Relaxed structures: Fm-3m Au(111) on P21/c BaO2H2(001)

14 cells of Au(111) on 2 of BaO2H2(001), with [2-31] along [010]; the film is strained by +1.3% and +0.5% in the plane and −1.3% along its normal. The learned potential PET-MAD placed the film on the substrate, for up to three pairs of terminations. DFT then relaxed up to 6 Å on each side of the interface, with the rest of the substrate held and the rest of the film rigid, and the same atoms of each slab alone.

The interface (Au70Ba32H64O64), relaxed in r2SCAN+rVV10:
230
Lattice="0 7.7902 0 -13.3965 0 0 0 0 43.2" pbc="T T F"
Ba -13.1 3.865 6.96
Ba -6.402 3.865 6.96
H -9.771 4.012 7.13
H -3.072 4.012 7.13
O -10.565 3.449 7.227
O -3.867 3.449 7.227
H -10.984 5.718 7.223
H -4.286 5.718 7.223
O -8.314 5.296 7.418
O -1.615 5.296 7.418
O -7.405 1.445 7.519
O -0.707 1.445 7.519
Ba -9.963 0.975 7.591
Ba -3.265 0.975 7.591
O -11.582 6.317 7.69
O -4.884 6.317 7.69
H -13.259 1.226 7.948
H -6.561 1.226 7.948
H -8.896 5.841 7.968
H -2.198 5.841 7.968
H -10.381 6.612 8.868
H -3.683 6.612 8.868
H -8.11 2.004 9.291
H -1.412 2.004 9.291
O -11.903 1.167 9.44
O -5.205 1.167 9.44
O -9.555 6.791 9.386
O -2.856 6.791 9.386
H -12.308 2.044 9.539
H -5.61 2.044 9.539
Ba -6.839 6.752 9.459
Ba -0.141 6.752 9.459
H -7.277 3.701 9.601
H -0.579 3.701 9.601
O -13.042 3.96 9.626
O -6.344 3.96 9.626
O -8.757 2.253 9.974
O -2.059 2.253 9.974
Ba -10.438 4.277 10.127
Ba -3.74 4.277 10.127
Ba -10.16 0.403 11.508
Ba -3.462 0.403 11.508
O -11.893 6.209 11.665
O -5.195 6.209 11.665
O -7.55 0.046 12.021
O -0.852 0.046 12.021
H -8.307 6.041 12.015
H -1.609 6.041 12.015
H -13.338 7.479 12.044
H -6.64 7.479 12.044
O -8.687 5.148 12.143
O -1.988 5.148 12.143
Ba -7.064 2.765 12.157
Ba -0.365 2.765 12.157
H -12.49 5.743 12.277
H -5.791 5.743 12.277
O -11.094 2.829 12.364
O -4.396 2.829 12.364
H -10.279 2.742 12.918
H -3.581 2.742 12.918
H -7.395 5.048 13.342
H -0.696 5.048 13.342
O -13.278 4.962 13.897
O -6.58 4.962 13.897
H -11.883 2.047 13.983
H -5.184 2.047 13.983
O -8.987 2.642 14.118
O -2.289 2.642 14.118
Ba -10.61 5.025 14.104
Ba -3.912 5.025 14.104
H -11.034 0.311 14.217
H -4.336 0.311 14.217
H -9.366 1.75 14.246
H -2.668 1.75 14.246
O -10.123 7.744 14.24
O -3.425 7.744 14.24
O -12.489 1.574 14.585
O -5.791 1.574 14.585
Ba -7.519 7.395 14.806
Ba -0.821 7.395 14.806
Ba -7.209 3.5 16.077
Ba -0.511 3.5 16.077
O -8.937 5.469 16.299
O -2.239 5.469 16.299
O -11.303 3.849 16.643
O -4.605 3.849 16.643
H -12.06 5.645 16.638
H -5.362 5.645 16.638
H -10.392 4.206 16.667
H -3.694 4.206 16.667
Ba -10.816 1.13 16.78
Ba -4.118 1.13 16.78
O -12.439 6.537 16.765
O -5.741 6.537 16.765
H -9.544 5.943 16.9
H -2.846 5.943 16.9
O -8.148 1.067 16.987
O -1.45 1.067 16.987
H -7.334 1.153 17.541
H -0.635 1.153 17.541
H -11.147 6.637 17.965
H -4.449 6.637 17.965
O -10.332 6.724 18.519
O -3.634 6.724 18.519
H -8.937 1.848 18.606
H -2.239 1.848 18.606
O -12.74 1.253 18.741
O -6.041 1.253 18.741
Ba -7.665 6.66 18.726
Ba -0.966 6.66 18.726
H -8.089 3.584 18.839
H -1.39 3.584 18.839
H -13.119 2.146 18.868
H -6.421 2.146 18.868
O -7.178 3.941 18.862
O -0.48 3.941 18.862
O -9.538 2.343 19.195
O -2.838 2.322 19.212
Ba -4.595 4.236 19.424
Ba -11.258 4.325 19.397
Ba -10.95 0.44 20.746
Ba -4.198 0.36 20.723
O -12.688 6.14 20.909
O -6.106 6.291 20.911
H -7.443 0.044 21.117
O -1.535 0.174 21.215
O -2.832 5.033 21.22
O -9.532 5.454 21.224
H -0.618 7.639 21.172
H -2.352 5.858 21.368
O -8.248 0.435 21.495
Ba -1.057 2.998 21.451
Ba -8.008 3.187 21.469
H -13.328 5.79 21.54
H -8.933 6.178 21.461
O -5.311 2.71 21.633
O -11.781 2.952 21.64
H -6.497 5.76 21.619
H -11.124 2.776 22.345
H -5.386 2.287 22.508
O -12.181 0.209 23.321
Ba -11.215 5.26 23.305
Ba -4.318 4.516 23.405
O -6.933 5.009 23.416
O -0.532 4.995 23.402
O -4.133 7.092 23.422
O -9.706 3.022 23.491
H -12.058 1.133 23.58
O -2.556 2.262 23.654
Ba -7.152 7.584 23.747
Ba -1.407 7.5 23.753
H -4.333 0.089 23.95
H -7.564 4.566 24.002
H -10.526 0.004 24.132
H -0.668 4.525 24.237
H -4.289 1.852 24.27
H -9.724 2.454 24.271
O -5.261 1.767 24.403
H -2.153 2.593 24.471
O -9.725 7.357 24.501
Au -5.354 1.562 26.664
Au -11.124 2.645 26.725
Au -0.567 3.158 26.714
Au -4.359 6.526 26.739
Au -10.109 7.6 26.673
Au -13.009 0.396 26.756
Au -2.455 0.956 26.835
Au -8.245 2.079 26.769
Au -3.405 3.782 26.796
Au -6.297 4.333 26.757
Au -9.174 4.782 26.764
Au -12.089 5.376 26.778
Au -1.514 5.93 26.805
Au -7.227 7.021 26.913
Au -8.548 0.387 29.119
Au -11.366 0.914 29.057
Au -0.848 1.501 29.148
Au -3.766 2.076 29.105
Au -6.609 2.596 29.083
Au -9.506 3.156 29.137
Au -12.357 3.707 29.138
Au -4.717 4.855 29.136
Au -10.444 5.962 29.087
Au -13.307 6.505 29.137
Au -2.787 7.057 29.141
Au -5.623 7.673 29.116
Au -1.818 4.256 29.154
Au -7.594 5.357 29.164
Au -4.069 0.372 31.449
Au -6.94 0.928 31.449
Au -9.811 1.484 31.449
Au -12.681 2.041 31.449
Au -2.155 2.597 31.449
Au -5.026 3.154 31.449
Au -7.897 3.71 31.449
Au -10.768 4.267 31.449
Au -0.242 4.823 31.449
Au -3.112 5.38 31.449
Au -5.983 5.936 31.449
Au -8.854 6.492 31.449
Au -11.724 7.049 31.449
Au -1.198 7.605 31.449
Au -12.998 0.378 33.787
Au -2.473 0.935 33.787
Au -5.343 1.491 33.787
Au -8.214 2.048 33.787
Au -11.085 2.604 33.787
Au -0.559 3.161 33.787
Au -3.429 3.717 33.787
Au -6.3 4.274 33.787
Au -9.171 4.83 33.787
Au -12.041 5.386 33.787
Au -1.516 5.943 33.787
Au -4.386 6.499 33.787
Au -7.257 7.056 33.787
Au -10.128 7.612 33.787
Au -8.53 0.38 36.178
Au -11.401 0.936 36.178
Au -0.875 1.492 36.178
Au -3.746 2.049 36.178
Au -6.617 2.605 36.178
Au -9.487 3.162 36.178
Au -12.358 3.718 36.178
Au -1.832 4.275 36.178
Au -4.703 4.831 36.178
Au -7.573 5.388 36.178
Au -10.444 5.944 36.178
Au -13.315 6.5 36.178
Au -2.789 7.057 36.178
Au -5.66 7.613 36.178

The strained slab of Fm-3m Au(111) alone (Au70), relaxed in r2SCAN+rVV10:
70
Lattice="0 7.7902 0 -13.3965 0 0 0 0 23.04" pbc="T T F"
Au -13.111 0.409 6.851
Au -2.584 0.966 6.851
Au -5.455 1.52 6.851
Au -8.326 2.078 6.851
Au -11.197 2.635 6.851
Au -0.671 3.192 6.851
Au -3.543 3.747 6.851
Au -6.413 4.303 6.851
Au -9.284 4.861 6.85
Au -12.155 5.417 6.851
Au -1.629 5.974 6.851
Au -4.499 6.529 6.851
Au -7.37 7.086 6.851
Au -10.241 7.643 6.85
Au -8.643 0.403 9.206
Au -11.512 0.96 9.206
Au -0.987 1.516 9.206
Au -3.858 2.072 9.206
Au -6.729 2.628 9.206
Au -9.599 3.186 9.206
Au -12.47 3.742 9.206
Au -1.944 4.298 9.206
Au -4.815 4.854 9.206
Au -7.685 5.41 9.206
Au -10.556 5.968 9.206
Au -0.03 6.525 9.206
Au -2.901 7.08 9.206
Au -5.772 7.636 9.206
Au -4.179 0.401 11.524
Au -7.05 0.958 11.524
Au -9.921 1.514 11.524
Au -12.791 2.071 11.524
Au -2.265 2.627 11.524
Au -5.136 3.184 11.524
Au -8.007 3.74 11.524
Au -10.877 4.296 11.524
Au -0.352 4.853 11.524
Au -3.222 5.409 11.524
Au -6.093 5.966 11.524
Au -8.964 6.522 11.524
Au -11.834 7.079 11.524
Au -1.308 7.635 11.524
Au -13.108 0.408 13.862
Au -2.582 0.965 13.862
Au -5.453 1.521 13.862
Au -8.324 2.078 13.862
Au -11.194 2.634 13.862
Au -0.669 3.19 13.862
Au -3.539 3.747 13.862
Au -6.41 4.303 13.862
Au -9.281 4.86 13.862
Au -12.151 5.416 13.862
Au -1.626 5.973 13.862
Au -4.496 6.529 13.862
Au -7.367 7.085 13.862
Au -10.238 7.642 13.862
Au -8.64 0.409 16.253
Au -11.511 0.966 16.253
Au -0.985 1.522 16.253
Au -3.856 2.079 16.253
Au -6.727 2.635 16.253
Au -9.597 3.192 16.253
Au -12.468 3.748 16.253
Au -1.942 4.304 16.253
Au -4.813 4.861 16.253
Au -7.684 5.417 16.253
Au -10.554 5.974 16.253
Au -0.028 6.53 16.253
Au -2.899 7.087 16.253
Au -5.77 7.643 16.253
